Relaxed structures: P-62m Pd2Si(11-21) on I4/mmm Gd2BiO2(101)

2 cells of Pd2Si(11-21) on 4 of Gd2BiO2(101), with [2-1-1-3] along [1-1-1]; the film is strained by +4.7% and −2.2% in the plane and −1.4% along its normal. The learned potential PET-MAD placed the film on the substrate, for up to three pairs of terminations. DFT then relaxed up to 6 Å on each side of the interface, with the rest of the substrate held and the rest of the film rigid, and the same atoms of each slab alone.

The interface (16 Bi, 32 Gd, 32 O, 60 Pd and 30 Si atoms), relaxed in r2SCAN+rVV10:
170
Lattice="1.941 7.029 0 -13.5873 7.029 0 0 0 40.32" pbc="T T F"
O -0.004 0.632 7.377
O -9.709 7.662 7.377
O -5.827 7.662 7.377
O -1.945 7.662 7.377
Gd -1.945 1.556 7.826
Gd -11.65 8.585 7.826
Gd -7.768 8.585 7.826
Gd -3.886 8.585 7.826
Gd -9.708 6.052 9.001
Gd -5.826 6.052 9.001
Gd -1.944 6.052 9.001
Gd -11.649 13.081 9.001
O -11.65 7.066 9.275
O -7.768 7.066 9.275
O -3.886 7.066 9.275
O -0.004 7.066 9.275
Bi -3.898 3.372 9.886
Bi -0.016 3.372 9.886
Bi -9.721 10.401 9.886
Bi -5.839 10.401 9.886
O -9.707 6.543 11.115
O -5.825 6.543 11.115
O -1.943 6.543 11.115
O -11.648 13.572 11.115
Gd -11.649 7.593 11.517
Gd -7.767 7.593 11.517
Gd -3.885 7.593 11.517
Gd -0.003 7.592 11.517
Gd -5.823 4.843 12.627
Gd -1.941 4.843 12.627
Gd -11.646 11.872 12.627
Gd -7.764 11.872 12.627
O -7.764 5.927 12.938
O -3.882 5.927 12.938
O 0 5.927 12.938
O -9.705 12.956 12.938
Bi -3.882 2.144 13.871
Bi 0 2.144 13.871
Bi -9.705 9.173 13.871
Bi -5.823 9.173 13.871
O -9.705 5.391 14.804
O -5.823 5.391 14.804
O -1.941 5.391 14.804
O -11.646 12.419 14.804
Gd -11.646 6.474 15.115
Gd -7.764 6.474 15.115
Gd -3.882 6.474 15.115
Gd 0 6.474 15.115
Gd -5.787 3.713 16.308
Gd -7.775 10.736 16.322
Gd -1.94 3.759 16.409
Gd -11.678 10.768 16.357
O -7.741 4.778 16.596
O -9.736 11.845 16.639
O -3.846 4.859 16.7
O -0.027 4.853 16.717
Bi -9.89 8.153 17.446
Bi -0.24 1.097 17.692
Bi -5.683 8.053 17.691
Bi -1.675 8.104 17.805
O -5.757 4.269 18.5
O -7.76 11.287 18.469
O -11.691 11.248 18.577
O -1.959 4.287 18.745
Gd -7.729 5.332 18.742
Gd -9.716 12.368 18.813
Gd 0.023 5.339 18.9
Gd -3.915 5.404 18.871
Gd -4.047 9.712 20.037
Gd -11.469 9.723 20.233
Gd -7.754 9.885 20.239
O -5.796 10.863 20.337
Gd -1.982 2.829 20.444
O -9.679 10.845 20.39
Bi -9.543 7.096 20.474
O -4.107 3.874 20.742
O 0.146 3.834 20.755
Bi -0.113 0.088 21.051
Bi -2.05 7.101 21.082
Bi -5.817 7.166 21.375
Si -4.397 3.809 22.459
Si 0.339 3.968 22.479
Si -11.504 7.324 22.751
Pd -3.954 8.74 22.926
Pd -6.791 4.428 23.005
Pd -9.238 8.117 22.951
Pd -10.804 12.268 22.997
Pd -2.034 4.421 23.131
Pd -6.78 9.304 23.134
Pd 0.083 6.253 23.172
Pd -3.224 1.87 23.263
Pd -0.537 1.863 23.262
Pd -9.805 5.4 23.271
Si -7.46 6.637 23.637
Pd -11.491 9.617 23.569
Pd -4.513 5.945 23.652
Si -9.06 10.373 23.66
Si -2.257 6.779 23.941
Si -5.06 9.838 24.851
Si 1.688 6.358 24.968
Si -1.921 2.816 25.058
Pd -11.451 7.104 25.13
Pd -4.611 3.537 25.199
Pd 0.403 4.258 25.265
Pd -6.277 7.753 25.371
Si -9.242 6.079 25.459
Pd -7.407 10.686 25.545
Pd -3.509 7.955 25.649
Pd -9.112 8.543 25.643
Pd -10.258 11.463 25.6
Pd -0.667 7.446 25.665
Pd -2.328 5.133 25.752
Pd -6.984 5.074 25.908
Pd -0.076 1.512 26.048
Si -4.668 5.859 26.14
Si -11.416 9.43 26.094
Si -0.591 5.324 27.384
Si -7.414 8.844 27.364
Si -2.212 8.867 27.41
Pd -4.999 9.639 27.372
Pd -11.729 13.093 27.446
Si -9.107 12.336 27.499
Pd -1.932 3.078 27.568
Pd -8.671 6.659 27.671
Pd 0.909 3.456 27.942
Pd -5.885 6.97 27.942
Pd -4.593 4.152 27.959
Pd -3.032 6.498 27.99
Pd -11.386 7.666 27.959
Pd -9.825 10.013 27.99
Si -0.122 1.345 28.513
Si -6.915 4.86 28.513
Pd -0.447 7.48 28.453
Pd -7.24 10.994 28.453
Si -2.843 4.349 29.609
Si -9.637 7.863 29.609
Si -4.433 7.901 29.606
Si -11.227 11.415 29.606
Pd -0.383 5.038 29.839
Pd -7.177 8.552 29.839
Pd -4.182 2.17 29.92
Pd -10.976 5.685 29.92
Pd -4.867 10.184 30.245
Pd -11.661 13.698 30.245
Pd -1.381 2.478 30.268
Pd -5.378 5.661 30.326
Pd -8.175 5.992 30.268
Pd -12.171 9.175 30.326
Pd -2.7 6.483 30.675
Pd -9.494 9.997 30.675
Si -0.434 7.362 30.897
Si -7.228 10.876 30.897
Si -0.089 3.312 32.14
Pd -2.884 3.997 32.059
Si -6.883 6.826 32.14
Pd -9.678 7.511 32.059
Pd -4.65 8.057 32.077
Pd -11.444 11.571 32.077
Si -5.296 3.23 32.157
Si -12.09 6.745 32.157
Pd -0.782 0.94 32.55
Pd -7.575 4.454 32.55
Pd -0.598 5.625 32.593
Pd -1.826 8.374 32.617
Pd -7.391 9.14 32.593
Pd -8.62 11.889 32.617
Pd -5.065 5.451 33.045
Pd -11.859 8.966 33.045
Si -2.899 6.297 33.061
Si -9.693 9.811 33.061

The strained slab of P-62m Pd2Si(11-21) alone (60 Pd and 30 Si atoms), relaxed in r2SCAN+rVV10:
90
Lattice="1.941 7.029 0 -13.5873 7.029 0 0 0 24" pbc="T T F"
Si -5.153 3.637 6.941
Si -11.946 7.151 6.941
Si -0.036 3.773 6.981
Pd -2.459 4.362 7
Si -6.83 7.288 6.981
Pd -9.253 7.876 7
Pd -4.464 8.614 7.002
Pd -11.257 12.129 7.002
Pd -0.628 1.393 7.234
Pd -7.422 4.907 7.234
Pd -3.555 1.841 7.294
Pd -10.348 5.355 7.294
Pd -0.296 6.13 7.346
Pd -7.09 9.644 7.346
Si -2.603 6.779 7.493
Si -9.396 10.293 7.493
Pd -4.858 5.904 7.679
Pd -11.652 9.419 7.679
Si -1.893 2.866 8.857
Si -8.687 6.38 8.857
Si 1.623 6.457 8.865
Si -5.171 9.972 8.865
Pd -4.442 3.56 9.287
Pd 0.453 4.29 9.324
Pd -11.235 7.075 9.287
Pd -6.341 7.804 9.324
Pd -3.533 7.989 9.533
Pd -10.326 11.503 9.533
Pd -2.234 5.286 9.578
Pd -9.028 8.801 9.578
Pd -0.705 7.684 9.671
Pd -7.499 11.198 9.671
Pd -0.03 1.557 9.992
Pd -6.823 5.072 9.992
Si -4.579 5.918 10.127
Si -11.373 9.432 10.127
Si -0.645 5.386 11.347
Si -7.438 8.901 11.347
Pd -1.979 3.141 11.438
Pd -8.773 6.656 11.438
Si -2.262 8.902 11.352
Pd -5.025 9.64 11.365
Si -9.055 12.416 11.352
Pd -11.819 13.155 11.365
Pd 0.868 3.511 11.906
Pd -4.633 4.207 11.923
Pd -5.926 7.026 11.906
Pd -11.427 7.722 11.923
Pd -3.072 6.554 11.954
Pd -9.866 10.068 11.954
Pd -0.487 7.535 12.417
Pd -7.281 11.05 12.417
Si -0.163 1.401 12.477
Si -6.956 4.915 12.477
Si -2.884 4.404 13.573
Si -9.677 7.919 13.573
Si -4.474 7.956 13.569
Si -11.267 11.471 13.569
Pd -0.424 5.093 13.803
Pd -7.217 8.608 13.803
Pd -4.223 2.226 13.884
Pd -11.016 5.74 13.884
Pd -1.422 2.533 14.232
Pd -8.215 6.048 14.232
Pd -4.908 10.239 14.209
Pd -11.702 13.754 14.209
Pd -5.418 5.717 14.29
Pd -12.212 9.231 14.29
Pd -2.741 6.538 14.639
Pd -9.535 10.053 14.639
Si -0.475 7.418 14.861
Si -7.269 10.932 14.861
Pd -2.925 4.053 16.023
Pd -9.718 7.567 16.023
Pd -4.691 8.112 16.041
Pd -11.484 11.627 16.041
Si -5.337 3.286 16.121
Si -0.13 3.368 16.104
Si -12.131 6.801 16.121
Si -6.923 6.882 16.104
Pd -0.822 0.995 16.514
Pd -7.616 4.51 16.514
Pd -0.638 5.681 16.556
Pd -1.867 8.43 16.581
Pd -7.432 9.195 16.556
Pd -8.66 11.945 16.581
Pd -5.106 5.507 17.009
Si -2.939 6.352 17.025
Pd -11.899 9.021 17.009
Si -9.733 9.867 17.025

The interface (16 Bi, 32 Gd, 32 O, 60 Pd and 30 Si atoms), relaxed in r2SCAN+rVV10:
170
Lattice="1.941 7.029 0 -13.5873 7.029 0 0 0 38.4" pbc="T T F"
Bi -3.888 3.99 6.647
Bi -0.006 3.99 6.647
Bi -9.711 11.019 6.647
Bi -5.829 11.019 6.647
O -0.004 0.404 6.79
O -9.709 7.433 6.79
O -5.827 7.434 6.79
O -1.945 7.434 6.79
Gd -1.947 1.353 7.066
Gd -11.653 8.382 7.066
Gd -7.77 8.382 7.066
Gd -3.888 8.382 7.066
Gd -9.709 5.974 8.414
Gd -5.827 5.974 8.414
Gd -1.945 5.974 8.414
Gd -11.65 13.003 8.414
O -11.65 7.033 8.747
O -7.768 7.033 8.747
O -3.885 7.033 8.747
O -0.003 7.033 8.747
Bi -3.878 3.176 9.642
Bi 0.004 3.176 9.642
Bi -9.701 10.205 9.642
Bi -5.819 10.205 9.642
O -9.707 6.472 10.598
O -5.825 6.472 10.598
O -1.943 6.472 10.598
O -11.648 13.501 10.598
Gd -11.65 7.528 10.921
Gd -7.768 7.528 10.921
Gd -3.886 7.528 10.921
Gd -0.004 7.528 10.921
Gd -5.823 4.843 12.119
Gd -1.941 4.843 12.119
Gd -11.646 11.872 12.119
Gd -7.764 11.872 12.119
O -7.764 5.927 12.43
O -3.882 5.927 12.43
O 0 5.927 12.43
O -9.705 12.956 12.43
Bi -3.882 2.144 13.363
Bi 0 2.144 13.363
Bi -9.705 9.173 13.363
Bi -5.823 9.173 13.363
O -9.705 5.391 14.296
O -5.823 5.391 14.296
O -1.941 5.391 14.296
O -11.646 12.419 14.296
Gd -11.646 6.474 14.607
Gd -7.764 6.474 14.607
Gd -3.882 6.474 14.607
Gd 0 6.474 14.607
Gd -5.836 3.76 15.821
Gd -11.644 10.766 15.826
Gd -7.773 10.795 15.837
Gd -1.934 3.743 15.86
O -7.764 4.845 16.187
O -3.86 4.831 16.212
O -0.009 4.807 16.221
O -9.728 11.868 16.182
Bi -9.784 7.992 17.13
Bi -0.259 0.919 17.247
Bi -5.716 7.957 17.167
Bi -1.736 7.941 17.262
O -5.825 4.321 18.02
O -11.661 11.23 18.049
O -7.773 11.377 18.019
O -1.935 4.259 18.167
Gd -3.896 5.337 18.36
Gd 0.04 5.256 18.415
Gd -7.78 5.398 18.379
Gd -9.732 12.363 18.383
Gd -4.084 9.548 19.32
Gd -11.44 9.446 19.424
Gd -7.754 9.638 19.43
Gd -1.957 2.496 19.516
O -9.694 10.64 19.767
O -5.849 10.691 19.765
O -4.026 3.567 19.856
O 0.147 3.427 19.962
Si -4.308 3.474 21.55
Si -11.323 6.897 21.602
Pd -8.925 7.654 21.592
Si 0.304 3.406 21.679
Si -6.598 6.732 21.743
Pd -10.617 11.858 21.724
Pd -0.029 0.917 21.978
Pd -6.809 4.279 21.986
Pd -3.669 8.535 22.001
Pd -2.815 1.503 22.066
Pd -2.01 4.164 22.054
Pd -9.736 5.042 22.09
Pd 0.237 5.787 22.175
Pd -6.603 9.083 22.194
Pd -4.4 5.684 22.468
Si -2.091 6.574 22.514
Pd -11.216 9.156 22.507
Si -8.842 9.963 22.509
Si -8.24 5.943 23.718
Si -11.439 12.996 23.663
Si -1.399 2.486 23.757
Si -4.875 9.455 23.847
Pd -3.986 3.113 24.1
Pd 0.786 3.86 24.148
Pd -10.945 6.658 24.073
Pd -6.037 7.249 24.159
Pd -8.69 8.301 24.385
Pd -9.965 11.056 24.385
Pd -0.443 7.358 24.538
Pd -3.253 7.562 24.511
Pd -7.158 10.724 24.463
Pd -1.837 4.891 24.575
Pd -6.471 4.569 24.827
Pd -13.28 8.117 24.821
Si -4.232 5.436 24.957
Si -11.032 8.978 24.982
Si -0.228 4.945 26.235
Si -7.099 8.448 26.175
Si -1.899 8.466 26.237
Si -8.669 11.977 26.188
Pd -11.448 12.703 26.199
Pd -1.602 2.698 26.332
Pd -8.405 6.204 26.294
Pd -4.692 9.188 26.288
Pd -4.285 3.748 26.779
Pd -2.724 6.094 26.81
Pd -5.577 6.566 26.762
Pd -11.079 7.262 26.779
Pd -9.517 9.609 26.81
Pd -12.371 10.081 26.762
Si 0.186 0.941 27.333
Si -6.608 4.456 27.333
Pd -0.139 7.075 27.273
Pd -6.932 10.59 27.273
Si -2.535 3.945 28.429
Si -9.329 7.459 28.429
Si -4.125 7.497 28.425
Si -10.919 11.011 28.425
Pd -0.075 4.634 28.659
Pd -6.869 8.148 28.659
Pd -1.933 8.795 28.74
Pd -8.727 12.31 28.74
Pd -1.073 2.074 29.088
Pd -5.07 5.257 29.146
Pd -7.867 5.588 29.088
Pd -11.864 8.771 29.146
Pd -4.559 9.78 29.065
Pd -11.353 13.294 29.065
Pd -2.393 6.079 29.494
Pd -9.186 9.593 29.494
Si -0.126 6.958 29.717
Si -6.92 10.472 29.717
Pd -2.576 3.593 30.878
Pd -9.37 7.107 30.878
Pd -4.342 7.652 30.897
Pd -11.136 11.167 30.897
Si -4.989 2.826 30.977
Si 0.219 2.908 30.96
Si -11.782 6.341 30.977
Si -6.575 6.422 30.96
Pd -0.474 0.535 31.37
Pd -7.268 4.05 31.37
Pd -0.29 5.221 31.412
Pd -1.518 7.971 31.437
Pd -7.084 8.736 31.412
Pd -8.312 11.485 31.437
Pd -4.757 5.047 31.865
Si -2.591 5.893 31.881
Pd -11.551 8.562 31.865
Si -9.385 9.407 31.881

The interface (16 Bi, 32 Gd, 32 O, 60 Pd and 30 Si atoms), relaxed in r2SCAN+rVV10:
170
Lattice="1.941 7.029 0 -13.5873 7.029 0 0 0 40.32" pbc="T T F"
O -11.646 6.394 7.414
O -7.764 6.394 7.414
O -3.882 6.394 7.414
O 0 6.394 7.414
Gd -9.704 5.443 7.479
Gd -5.821 5.443 7.479
Gd -1.939 5.443 7.479
Gd -11.645 12.472 7.479
Bi -3.887 2.952 8.764
Bi -0.005 2.952 8.764
Bi -9.71 9.981 8.764
Bi -5.828 9.981 8.764
O -9.706 6.301 9.384
O -5.824 6.301 9.384
O -1.942 6.301 9.384
O -11.647 13.33 9.384
Gd -11.649 7.349 9.538
Gd -7.767 7.349 9.538
Gd -3.884 7.349 9.538
Gd -0.002 7.349 9.538
Gd -5.824 4.796 11.04
Gd -1.942 4.796 11.04
Gd -11.647 11.825 11.04
Gd -7.765 11.825 11.04
O -7.765 5.925 11.248
O -3.883 5.925 11.248
O -0.001 5.925 11.248
O -9.706 12.954 11.248
Bi -3.882 2.144 12.184
Bi 0 2.144 12.184
Bi -9.705 9.173 12.184
Bi -5.823 9.173 12.184
O -9.705 5.391 13.116
O -5.823 5.391 13.116
O -1.941 5.391 13.116
O -11.646 12.419 13.116
Gd -11.646 6.474 13.428
Gd -7.764 6.474 13.428
Gd -3.882 6.474 13.428
Gd 0 6.474 13.428
Gd -5.823 3.771 14.67
Gd -1.941 3.771 14.67
Gd -11.646 10.8 14.67
Gd -7.764 10.8 14.67
O -7.764 4.854 14.982
O -3.882 4.854 14.982
O 0 4.854 14.982
O -9.705 11.883 14.982
Bi -0.166 1.089 15.829
Bi -9.574 8.132 15.794
Bi -2.14 8.127 16.049
Bi -5.571 8.134 16.073
O -11.644 11.337 16.832
O -7.75 11.346 16.846
O -1.952 4.335 16.861
O -5.831 4.383 16.904
Gd -7.805 5.449 17.121
Gd -3.865 5.441 17.092
Gd -9.71 12.451 17.14
Gd 0.023 5.366 17.166
Gd -11.618 9.649 18.39
Gd -1.966 2.698 18.453
Gd -7.77 9.764 18.477
O 0.013 3.698 18.642
Gd -3.878 9.901 18.596
O -9.718 10.812 18.617
O -3.899 3.92 18.737
O -5.798 10.934 18.768
Bi -9.733 7.151 19.592
Bi 1.642 7.067 19.837
O -1.933 3.372 20.533
Bi -1.579 7.231 20.47
O -11.582 10.216 20.518
O -7.837 10.464 20.555
Gd 0.07 4.113 20.844
Gd -8.046 4.659 20.831
Gd -3.576 4.707 20.77
Gd -9.787 11.403 20.78
O -5.789 3.857 20.854
Bi -5.28 7.636 20.951
Si -5.708 3.623 22.565
Pd -9.739 6.72 22.625
Pd 1.138 6.521 22.711
Si -7.354 7.395 22.742
Si -12.19 7.5 22.8
Pd -1.615 5.769 23.149
Pd -3.273 8.313 23.088
Pd -5.885 9.446 23.114
Pd -3.312 3.313 23.192
Pd -8.689 9.329 23.244
Pd -11.397 9.692 23.22
Pd -4.657 5.878 23.315
Pd -9.94 12.219 23.52
Si 0.561 4.415 23.731
Pd -7.349 5.196 23.709
Si -0.838 7.974 23.666
Pd -0.517 2.098 23.759
Si -7.674 11.409 23.753
Si -10.09 8.448 24.944
Si -3.293 4.879 24.995
Si -4.797 8.283 25.016
Pd -7.247 7.664 25.178
Pd -5.571 3.414 25.278
Pd -12.303 7.31 25.306
Si -11.261 12.114 25.43
Pd -0.997 4.36 25.473
Pd -9.683 6.099 25.549
Pd 0.435 6.753 25.524
Pd -2.454 7.124 25.603
Pd -2.896 2.419 25.701
Pd -6.44 10.307 25.667
Pd -9.229 10.649 25.717
Pd -5.056 6.164 26.112
Pd -11.948 9.926 26.08
Si -0.571 1.882 26.19
Si -7.348 5.377 26.193
Si -4.573 2.367 27.39
Si -11.259 5.933 27.421
Si -0.968 5.933 27.423
Pd -10.009 8.178 27.455
Pd -5.041 8.656 27.488
Si -7.742 9.393 27.459
Pd -3.209 4.57 27.566
Pd -11.946 12.267 27.669
Pd -2.107 1.208 28.025
Pd -0.546 3.554 27.994
Pd -6.047 4.25 27.977
Pd -8.901 4.722 28.025
Pd -7.34 7.069 27.994
Pd -12.841 7.765 27.977
Si -5.017 6.361 28.548
Pd -2.751 7.256 28.488
Si -11.81 9.876 28.548
Pd -9.545 10.77 28.488
Si -2.296 3.357 29.644
Si 1.236 6.835 29.641
Si -9.089 6.872 29.644
Si -5.558 10.349 29.641
Pd -4.756 2.668 29.874
Pd -11.549 6.183 29.874
Pd -0.957 5.536 29.955
Pd -7.75 9.05 29.955
Pd -3.758 5.228 30.303
Pd -5.124 8.066 30.28
Pd -10.551 8.743 30.303
Pd -11.918 11.58 30.28
Pd 0.239 2.045 30.361
Pd -6.554 5.56 30.361
Pd -0.497 8.252 30.71
Pd -7.291 11.767 30.71
Si -2.763 7.373 30.932
Si -9.557 10.888 30.932
Pd -2.255 3.709 32.093
Pd 1.453 6.678 32.112
Pd -9.048 7.224 32.093
Pd -5.341 10.193 32.112
Si -5.049 4.394 32.175
Si 0.158 4.476 32.192
Si -11.843 7.909 32.175
Si -6.636 7.99 32.192
Pd -4.357 6.767 32.585
Pd -2.6 9.11 32.627
Pd -11.15 10.281 32.585
Pd -9.393 12.624 32.627
Pd -1.371 6.361 32.652
Pd -8.165 9.875 32.652
Si -2.24 1.409 33.096
Pd -0.074 2.255 33.08
Si -9.033 4.924 33.096
Pd -6.867 5.769 33.08
